Relaxed structures from a DFT study of the aqueous equilibrium [Cu(C2H6O7P2)(H2O)3] + H2O ⇌ [Cu(C2H5O7P2)(H2O)4]⁻ + H⁺; ligand, in any protonation state: 1-hydroxyethane-1,1-diphosphonate

They can include metastable forms and fragments. Learned potentials proposed many of the starting structures.

A dissolved species (2 C, 1 Cu, 12 H, 10 O and 2 P atoms, doublet), relaxed in B3LYP-D4 in a continuum of water:
27
pbc="F F F"
Cu -1.049 0.085 -1.406
O 0.887 0.331 -1.198
P 1.578 -0.229 0.04
O 3.118 0.133 -0.173
O 1.361 -1.691 0.322
C 1.001 0.727 1.51
C 1.145 2.232 1.299
O 1.793 0.372 2.649
P -0.777 0.283 1.794
O -1.496 0.457 0.454
O -1.381 1.009 2.943
O -0.705 -1.281 2.166
H 2.195 2.485 1.092
H 0.529 2.572 0.456
H 0.827 2.764 2.207
O -0.748 0.206 -3.404
O -0.872 -2.21 -1.293
O -3.031 0.155 -1.793
H 3.724 -0.271 0.472
H 1.696 -0.573 2.849
H -0.1 -1.768 1.559
H -1.308 -0.379 -3.943
H 0.169 -0.022 -3.633
H -1.59 -2.593 -0.765
H -0.073 -2.284 -0.726
H -3.343 -0.459 -2.48
H -3.551 -0.05 -0.997

A dissolved species (2 C, 1 Cu, 14 H, 11 O and 2 P atoms, doublet), relaxed in B3LYP-D4 in a continuum of water:
30
pbc="F F F"
Cu -1.426 -0.252 0.869
O 0.509 -0.245 1.353
P 1.457 0.805 0.793
O 1.044 2.243 0.907
O 2.833 0.508 1.554
C 1.721 0.473 -1.02
C 3.014 -0.283 -1.314
O 1.752 1.731 -1.711
P 0.251 -0.464 -1.657
O -1.002 0.145 -1.02
O 0.406 -1.946 -1.526
O 0.225 -0.111 -3.221
H 3.877 0.319 -0.997
H 3.039 -1.244 -0.783
H 3.099 -0.478 -2.394
O -1.914 -0.641 2.815
O -3.412 -0.313 0.37
O -1.657 2.057 1.395
O -1.224 -2.624 0.56
H 3.528 1.174 1.41
H 1.332 2.399 -1.137
H 0.282 0.845 -3.403
H -2.774 -0.272 3.08
H -1.984 -1.598 2.973
H -3.888 -1.063 0.766
H -3.513 -0.421 -0.591
H -2.168 2.498 0.699
H -0.722 2.321 1.231
H -2.051 -3.004 0.227
H -0.635 -2.558 -0.231

A dissolved species (2 C, 1 Cu, 10 H, 9 O and 2 P atoms, doublet), relaxed in B3LYP-D4 in a continuum of water:
24
pbc="F F F"
Cu 1.444 -0.821 1.107
O 1.416 0.561 -0.24
P 0.37 0.65 -1.359
O 0.652 1.999 -2.163
O 0.308 -0.485 -2.329
C -1.266 0.829 -0.522
C -2.364 1.225 -1.506
O -1.199 1.847 0.482
P -1.641 -0.801 0.284
O -0.454 -1.095 1.217
O -1.633 -1.848 -0.93
O -2.968 -0.834 0.952
H -3.329 1.289 -0.981
H -2.135 2.207 -1.943
H -2.453 0.49 -2.316
O 3.437 -0.697 1.059
O 1.633 -2.218 2.522
H 0.792 -2.379 2.984
H 3.918 -0.786 1.899
H -0.492 1.65 1.118
H 3.744 0.131 0.651
H 0.834 2.783 -1.615
H -0.916 -1.645 -1.583
H 2.298 -2.053 3.213

A dissolved species (2 C, 1 Cu, 14 H, 11 O and 2 P atoms, doublet), relaxed in B3LYP-D4 in a continuum of water:
30
pbc="F F F"
Cu -1.435 -0.296 0.833
O 0.489 -0.244 1.362
P 1.426 0.828 0.827
O 0.978 2.257 0.939
O 2.79 0.557 1.618
C 1.739 0.512 -0.98
C 3.053 -0.217 -1.249
O 1.761 1.774 -1.665
P 0.302 -0.449 -1.656
O -0.975 0.133 -1.04
O 0.48 -1.929 -1.534
O 0.302 -0.08 -3.217
H 3.084 -1.18 -0.722
H 3.166 -0.404 -2.327
H 3.897 0.4 -0.908
O -1.972 -0.743 2.755
O -3.403 -0.38 0.273
O -1.72 1.992 1.41
O -1.179 -2.659 0.508
H 3.478 1.233 1.485
H 1.312 2.43 -1.099
H 0.365 0.878 -3.386
H -2.72 -0.214 3.082
H -2.252 -1.67 2.843
H -3.892 -1.12 0.671
H -3.475 -0.509 -0.688
H -2.244 2.437 0.727
H -0.792 2.285 1.254
H -1.99 -3.051 0.151
H -0.573 -2.572 -0.267

A dissolved species (2 C, 1 Cu, 14 H, 11 O and 2 P atoms, doublet), relaxed in B3LYP-D4 in a continuum of water:
30
pbc="F F F"
Cu 0.915 -1.015 -1.113
O -1.01 -0.94 -0.729
P -1.411 -0.697 0.732
O -2.974 -0.436 0.817
O -1.012 -1.808 1.661
C -0.593 0.898 1.212
C -0.755 1.167 2.707
O 0.795 0.757 0.851
P -1.3 2.284 0.189
O -1.038 3.631 1.036
O -0.567 2.384 -1.12
O -2.794 2.091 0.178
H -1.814 1.3 2.97
H -0.36 0.317 3.284
H -0.206 2.075 2.991
O 0.808 0.575 -2.331
O 2.928 -0.939 -1.318
O 1.181 -2.475 0.279
O 0.692 -2.483 -2.877
H 1.997 -2.364 0.793
H 0.243 1.285 -1.878
H 3.197 -0.5 -2.143
H -0.23 -2.776 -2.96
H 1.263 0.316 1.58
H -3.163 0.514 0.539
H 1.196 -3.303 -2.749
H -0.136 3.985 0.95
H 3.366 -1.808 -1.327
H 0.429 -2.391 0.932
H 0.351 0.354 -3.157

A dissolved species (2 C, 1 Cu, 16 H, 12 O and 2 P atoms, doublet), relaxed in B3LYP-D4 in a continuum of water:
33
pbc="F F F"
Cu 1.105 0.007 -1.5
O 0.722 -1.135 2.154
P 0.119 0.249 2.226
O -0.472 0.381 3.716
O 1.021 1.415 1.91
C -1.344 0.364 1.064
C -2.384 1.349 1.602
O -0.83 0.835 -0.198
P -2.141 -1.295 0.699
O -1.428 -1.929 -0.484
O -3.625 -1.162 0.6
O -1.821 -2.162 2.021
H -2.868 0.963 2.509
H -1.905 2.312 1.845
H -3.156 1.523 0.84
O 0.885 1.755 -2.52
O 2.382 0.973 -0.287
O 2.73 -0.7 -2.965
O 1.201 -1.688 -0.427
O -0.405 -0.763 -2.602
H 0.257 -2.01 -0.465
H -0.977 -1.216 -1.915
H 3.195 -1.484 -2.634
H 3.142 0.419 -0.046
H 1.708 2.263 -2.61
H 3.429 -0.044 -3.116
H -0.11 -1.46 -3.21
H -0.596 1.773 -0.099
H -0.718 1.284 3.979
H 1.278 -1.487 0.544
H -0.852 -2.159 2.208
H 0.544 1.636 -3.422
H 1.916 1.192 0.582

A dissolved species (2 C, 1 Cu, 12 H, 10 O and 2 P atoms, doublet), relaxed in B3LYP-D4 in a continuum of water:
27
pbc="F F F"
Cu -0.489 1.368 0.494
O -0.684 0.761 -1.374
P -0.065 -0.557 -1.827
O -1.169 -1.374 -2.65
O 1.175 -0.506 -2.662
C 0.298 -1.516 -0.288
C 0.513 -3.002 -0.558
O -0.824 -1.281 0.582
P 1.774 -0.715 0.504
O 2.936 -0.816 -0.594
O 2.211 -1.424 1.739
O 1.372 0.758 0.663
H -0.397 -3.442 -0.99
H 1.347 -3.16 -1.256
H 0.745 -3.522 0.384
O -2.444 1.913 0.452
O 0.148 3.511 -0.006
O -0.548 1.649 2.508
H -2.068 -1.326 -2.28
H -0.708 -1.794 1.399
H 2.578 -0.612 -1.496
H -2.96 1.597 1.213
H -2.881 1.543 -0.335
H -0.436 4.195 0.36
H 1.024 3.716 0.356
H 0.335 1.483 2.881
H -0.782 2.553 2.782

A dissolved species (2 C, 1 Cu, 10 H, 9 O and 2 P atoms, doublet), relaxed in B3LYP-D4 in a continuum of water:
24
pbc="F F F"
Cu -0.81 0.052 -1.683
O -0.175 1.714 -0.864
P 0.265 1.689 0.602
O 1.715 2.354 0.702
O -0.613 2.352 1.612
C 0.436 -0.103 1.033
C 1.29 -0.34 2.271
O 1.003 -0.714 -0.145
P -1.285 -0.779 1.195
O -1.931 -0.442 -0.161
O -1.98 0.103 2.333
O -1.305 -2.21 1.603
H 1.345 -1.418 2.487
H 2.309 0.042 2.109
H 0.859 0.167 3.146
O -1.544 -1.53 -2.663
O 0.124 0.609 -3.362
H 0.483 -0.101 -3.922
H -0.949 -1.972 -3.293
H -1.853 -2.219 -2.05
H 0.863 1.216 -3.185
H 2.322 2.128 -0.026
H -1.733 1.059 2.234
H 1.163 -1.658 0.025

A dissolved species (2 C, 1 Cu, 16 H, 12 O and 2 P atoms, doublet), relaxed in B3LYP-D4 in a continuum of water:
33
pbc="F F F"
Cu 0.885 1.439 -0.96
O 0.64 0.585 0.741
P 0.895 -0.863 1.211
O 2.003 -1.529 0.423
O 1.027 -0.881 2.733
C -0.699 -1.8 0.926
C -0.554 -3.244 1.417
O -1.015 -1.774 -0.47
P -2.07 -0.972 1.85
O -3.293 -1.8 1.981
O -2.387 0.399 1.069
O -1.436 -0.501 3.205
H 0.299 -3.722 0.915
H -0.392 -3.283 2.502
H -1.467 -3.814 1.183
O 2.639 0.41 -1.26
O 1.149 2.498 -2.678
O 2.067 3.234 0.061
O -0.931 2.344 -0.547
O -0.237 -0.044 -2.397
H -1.682 -2.449 -0.674
H -3.163 0.334 0.484
H -0.399 -0.602 3.194
H 2.527 -0.415 -0.697
H 2.728 0.105 -2.177
H 1.19 3.458 -2.53
H 0.425 2.361 -3.312
H 2.787 3.594 -0.48
H 1.494 3.995 0.242
H -1.393 1.723 0.057
H -1.509 2.44 -1.32
H -0.536 -0.716 -1.742
H 0.411 -0.507 -2.95

A dissolved species with 12 outer waters (2 C, 1 Cu, 38 H, 23 O and 2 P atoms, doublet), relaxed in B3LYP-D4 in a continuum of water:
66
pbc="F F F"
Cu -0.547 -0.038 1.017
O 1.299 -0.111 1.754
P 2.476 0.788 1.384
O 2.303 2.265 1.597
O 3.683 0.196 2.216
C 2.879 0.589 -0.434
C 4.163 -0.202 -0.678
O 3.017 1.903 -0.994
P 1.448 -0.198 -1.295
O 0.175 0.468 -0.752
O 1.481 -1.697 -1.173
O 1.595 0.189 -2.821
H 5.016 0.321 -0.223
H 4.096 -1.209 -0.247
H 4.347 -0.294 -1.759
O -1.387 -0.106 2.833
O -2.34 0.308 0.245
O -0.119 3.531 1.527
O -0.413 -2.332 0.768
H 4.529 0.747 2.2
H 2.721 2.541 -0.317
H 1.214 1.077 -3.109
H -1.609 0.837 3.088
H -0.723 -0.438 3.492
H -3.071 -0.19 0.702
H -2.36 0.011 -0.707
H -0.378 3.427 0.586
H 0.748 3.062 1.59
H -1.166 -2.785 0.313
H 0.315 -2.317 0.107
O 0.694 -1.134 4.255
H 1.168 -0.757 3.483
H 0.542 -2.071 3.984
O 5.906 1.579 2.186
H 5.836 2.401 2.699
H 6.107 1.869 1.281
O -2.474 -0.598 -2.297
H -1.799 -1.296 -2.463
H -2.337 0.076 -3.007
O 0.231 -3.611 3.105
H -0.018 -3.202 2.239
H -0.569 -4.07 3.404
O -0.637 -2.664 -2.648
H -0.376 -2.943 -3.538
H 0.194 -2.391 -2.188
O -1.936 2.458 3.208
H -1.764 2.833 4.085
H -1.264 2.878 2.604
O -1.975 1.191 -4.318
H -2.64 1.887 -4.429
H -1.132 1.669 -4.15
O -0.668 2.977 -1.183
H -1.628 2.952 -1.317
H -0.407 2.035 -1.017
O 0.435 2.411 -3.599
H 0.091 2.841 -2.776
H 0.936 3.085 -4.083
O -2.291 -3.708 -0.678
H -1.756 -3.503 -1.476
H -3.14 -3.242 -0.839
O -4.513 -2.079 -1.282
H -3.918 -1.477 -1.795
H -5.253 -2.305 -1.865
O -4.387 -1.095 1.265
H -4.077 -1.81 1.843
H -4.574 -1.529 0.399

A dissolved species with 12 outer waters (2 C, 1 Cu, 36 H, 22 O and 2 P atoms, doublet), relaxed in B3LYP-D4 in a continuum of water:
63
pbc="F F F"
Cu -0.769 0.963 -1.549
O 1.175 0.946 -1.115
P 1.701 0.221 0.121
O 3.262 0.325 0.075
O 1.217 -1.214 0.259
C 1.113 1.151 1.616
C 1.485 2.63 1.516
O 1.693 0.636 2.817
P -0.724 0.969 1.674
O -1.265 1.346 0.306
O -1.361 1.703 2.814
O -0.933 -0.606 1.95
H 2.574 2.737 1.409
H 0.998 3.104 0.655
H 1.169 3.15 2.432
O -0.297 0.878 -3.481
O -1.121 -1.351 -1.373
O -2.648 1.419 -2.075
H 3.792 -0.231 0.771
H 1.671 -0.346 2.861
H -0.312 -1.144 1.405
H -1.081 0.596 -4.011
H 0.427 0.205 -3.662
H -1.877 -1.495 -0.756
H -0.323 -1.579 -0.857
H -2.909 0.934 -2.892
H -3.323 1.198 -1.363
O 4.322 1.205 3.484
H 4.422 1.101 4.442
H 3.356 1.112 3.313
O 2.057 -2.679 -1.977
H 1.784 -2.239 -1.141
H 1.422 -3.402 -2.095
O -3.923 2.481 1.997
H -4.531 2.314 2.734
H -3.034 2.237 2.342
O 1.72 -0.772 -3.972
H 2.388 -0.085 -3.754
H 1.823 -1.458 -3.269
O -3.154 -1.562 0.49
H -3.572 -2.398 0.745
H -2.545 -1.329 1.22
O -4.412 0.821 -0.187
H -4.076 -0.058 0.1
H -4.261 1.411 0.589
O 3.064 1.506 -3.073
H 2.424 1.411 -2.331
H 3.936 1.437 -2.655
O -1.782 -2.469 -3.768
H -2.415 -3.184 -3.603
H -1.495 -2.162 -2.872
O 4.558 -0.978 1.845
H 4.65 -0.253 2.511
H 3.858 -1.556 2.221
O 2.154 -2.134 2.67
H 1.778 -2.903 3.123
H 1.76 -2.115 1.77
O -2.585 0.299 4.857
H -2.136 0.778 4.124
H -2.599 -0.625 4.566
O -2.695 -0.01 -4.414
H -2.492 -0.974 -4.29
H -3.104 0.086 -5.287

A dissolved species (2 C, 1 Cu, 11 H, 10 O and 2 P atoms, charge -1, doublet), relaxed in B3LYP-D4 in a continuum of water:
26
pbc="F F F"
Cu 1.36 1.373 0.295
O 1.263 -0.471 0.887
P -0.044 -1.106 1.454
O 0.238 -2.439 2.096
O -0.788 -0.093 2.337
C -1.204 -1.337 -0.004
C -1.2 -2.766 -0.539
O -2.537 -1.022 0.451
P -0.81 -0.135 -1.353
O -0.635 1.243 -0.753
O 0.317 -0.62 -2.232
O -2.132 -0.163 -2.284
H -1.525 -3.46 0.25
H -1.884 -2.862 -1.396
H -0.193 -3.058 -0.866
O 0.515 2.079 1.992
O 2.373 0.78 -1.38
O 1.818 3.275 -0.205
H -2.432 -0.41 1.205
H -2.943 0.074 -1.801
H -0.059 1.278 2.265
H 1.162 2.205 2.705
H 3.115 0.2 -1.144
H 1.692 0.18 -1.82
H 1.888 3.886 0.548
H 2.645 3.369 -0.707

A dissolved species (2 C, 1 Cu, 9 H, 9 O and 2 P atoms, charge -1, doublet), relaxed in B3LYP-D4 in a continuum of water:
23
pbc="F F F"
Cu -0.128 0.856 -1.722
O 1.477 0.275 -0.845
P 1.297 -1.009 0.049
O 2.586 -1.365 0.728
O 0.607 -2.097 -0.775
C -0.008 -0.5 1.309
C 0.347 -0.967 2.721
O -1.267 -1.074 0.909
P -0.256 1.335 1.274
O -0.789 1.729 -0.117
O -1.084 1.816 2.415
O 1.225 1.954 1.44
H -0.485 -0.751 3.408
H 1.249 -0.461 3.094
H 0.533 -2.052 2.723
O -0.013 -0.743 -2.951
O -1.399 1.85 -2.894
H -1.062 -1.71 0.195
H 1.778 1.727 0.666
H -0.856 -0.989 -3.368
H 0.192 -1.449 -2.261
H -2.113 2.297 -2.408
H -1.833 1.326 -3.59
